Relaxed point defects in Be2SiGeAs4 (I-4)

Each is one defect in a periodic cell, named by the atoms that it adds and removes. Nearby atoms may have rearranged, and its site needn't be the most stable one. Unless it was free, the lattice is the bulk crystal's, which may come from another functional.

One interstitial H atom (As24Be12Ge6HSi6, charge +1), loosely relaxed in r2SCAN:
49
Lattice="2.6837 -8.0511 -5.3723 2.6837 8.0511 -5.3723 8.0511 -2.6837 5.3723" pbc="T T T"
Be 5.397 -2.676 -8.035
Si 8.083 -0.003 -8.013
Be 5.376 2.692 -8.037
As 4.02 -3.88 -6.706
As 6.748 -1.441 -6.708
As 4.013 1.476 -6.717
Ge 5.395 -5.353 -5.356
Be 2.695 -2.656 -5.37
Be 8.059 -2.673 -5.37
Be 2.704 2.701 -5.372
Ge 5.382 0.025 -5.342
Ge 10.672 0.106 -5.301
Ge 5.396 5.373 -5.336
Be 2.826 7.881 -5.228
As 3.95 -6.727 -3.953
As 6.836 -3.966 -3.983
As 12.179 -3.995 -3.951
As 3.914 -1.357 -3.99
As 9.266 -1.365 -3.986
As 6.845 1.399 -3.98
As 3.915 4.005 -3.987
Be 8.067 -5.335 -2.681
Si 5.373 -2.66 -2.672
Si 10.738 -2.648 -2.661
Be 2.706 0.027 -2.68
Be 8.058 0.016 -2.671
Si 5.374 2.696 -2.677
Be 8.054 5.284 -2.699
As 9.318 -9.316 -1.458
As 6.671 -6.531 -1.359
As 4.062 -4.121 -1.351
As 1.359 -1.22 -1.36
As 4.067 1.238 -1.35
As 6.682 4.156 -1.35
As 9.43 -4.118 -1.349
As 6.689 -1.206 -1.349
As 9.434 1.237 -1.349
H 10.405 -9.513 -0.377
Be 5.36 -5.342 0.007
Ge 8.063 -2.657 0.015
Be 5.383 0.012 0.001
Ge 8.067 2.711 -0.005
As 6.59 1.357 1.347
As 9.543 -6.648 1.393
As 6.629 -4.068 1.377
As 4.189 -1.289 1.409
As 9.528 -1.283 1.382
Si 8.103 0.111 2.624
Si 8.073 -5.361 2.714

One interstitial H atom (As24Be12Ge6HSi6, charge -1), loosely relaxed in r2SCAN:
49
Lattice="2.6837 -8.0511 -5.3723 2.6837 8.0511 -5.3723 8.0511 -2.6837 5.3723" pbc="T T T"
Si 7.783 -0.263 -8.341
Be 5.369 -2.663 -8.049
As 3.972 -3.886 -6.766
As 4.003 1.473 -6.74
As 6.692 -1.496 -6.639
Ge 5.348 -5.313 -5.378
Be 2.694 2.702 -5.385
Be 8.059 -2.676 -5.349
Ge 5.365 0.021 -5.342
As 3.836 -6.633 -4.066
As 6.826 -3.977 -3.992
As 12.21 -3.95 -4
As 3.887 -1.361 -4.003
As 9.287 -1.352 -4.012
As 6.836 1.407 -3.998
As 3.914 4.01 -3.997
H 4.255 6.899 -3.876
Be 7.992 -5.399 -2.669
Be 2.662 -5.319 -2.715
Si 5.355 -2.673 -2.694
Si 10.728 -2.664 -2.689
Be 2.666 0.015 -2.691
Be 8.066 0.018 -2.703
Si 5.365 2.703 -2.684
As 6.558 -6.685 -1.489
As 9.385 -9.496 -1.387
As 4.036 -4.134 -1.387
As 9.394 -4.132 -1.382
As 1.301 -1.199 -1.367
As 6.687 -1.206 -1.392
As 4.035 1.253 -1.364
As 9.422 1.255 -1.362
As 6.681 4.166 -1.364
Ge 7.994 -7.998 -0.069
Be 5.378 -5.392 -0.083
Be 10.719 -10.68 -0.034
Be 10.716 -5.351 -0.023
Ge 8.038 -2.67 -0.007
Ge 2.705 -2.649 0.008
Be 5.389 0.021 -0.039
Ge 8.056 2.717 0.017
As 9.482 -6.656 1.346
As 6.575 -4.07 1.34
As 4.23 -1.313 1.33
As 9.5 -1.286 1.36
As 6.58 1.328 1.357
Si 8.049 -5.341 2.669
Be 5.379 -2.69 2.656
Si 8.026 0.009 2.676

One interstitial H atom (As24Be12Ge6HSi6, atomic moments summing to 0.5 μB), relaxed in r2SCAN:
49
Lattice="2.6837 -8.0511 -5.3723 2.6837 8.0511 -5.3723 8.0511 -2.6837 5.3723" pbc="T T T"
H 7.087 -1.068 -9.138
Si 7.944 -0.087 -8.168
Be 5.351 -2.667 -8.063
As 3.964 -3.901 -6.765
As 6.688 -1.472 -6.679
As 3.981 1.47 -6.743
Ge 5.351 -5.332 -5.391
Be 8.051 -2.681 -5.372
Ge 5.342 0.023 -5.35
As 3.858 -6.683 -4.052
As 6.817 -3.979 -4.01
As 12.187 -3.961 -4.008
As 3.873 -1.371 -4.012
As 9.259 -1.363 -4.009
As 6.816 1.397 -4.002
As 3.9 4.015 -4.013
Be 8.021 -5.381 -2.702
Be 2.646 -5.346 -2.711
Si 5.348 -2.675 -2.711
Si 10.715 -2.669 -2.694
Be 2.665 0.01 -2.702
Be 8.044 0.016 -2.702
Si 5.356 2.709 -2.697
As 9.391 -9.499 -1.397
As 6.632 -6.622 -1.415
As 4.042 -4.149 -1.404
As 9.392 -4.133 -1.381
As 1.299 -1.213 -1.372
As 6.668 -1.22 -1.388
As 9.408 1.248 -1.375
As 4.033 1.251 -1.383
As 6.671 4.163 -1.373
Be 5.347 -5.385 -0.051
Be 5.371 0.027 -0.052
Ge 8.017 -8.038 -0.031
Be 10.71 -5.36 -0.032
Ge 2.698 -2.682 -0.025
Ge 8.036 -2.67 -0.008
Be 10.725 0.019 -0.022
Ge 8.044 2.708 -0.002
As 9.487 -6.662 1.345
As 6.573 -4.068 1.335
As 4.196 -1.31 1.324
As 6.572 1.32 1.344
As 9.502 -1.293 1.355
Si 8.039 -5.352 2.665
Be 5.364 -2.697 2.659
Si 8.027 0.005 2.657
Be 8.025 -2.657 5.332
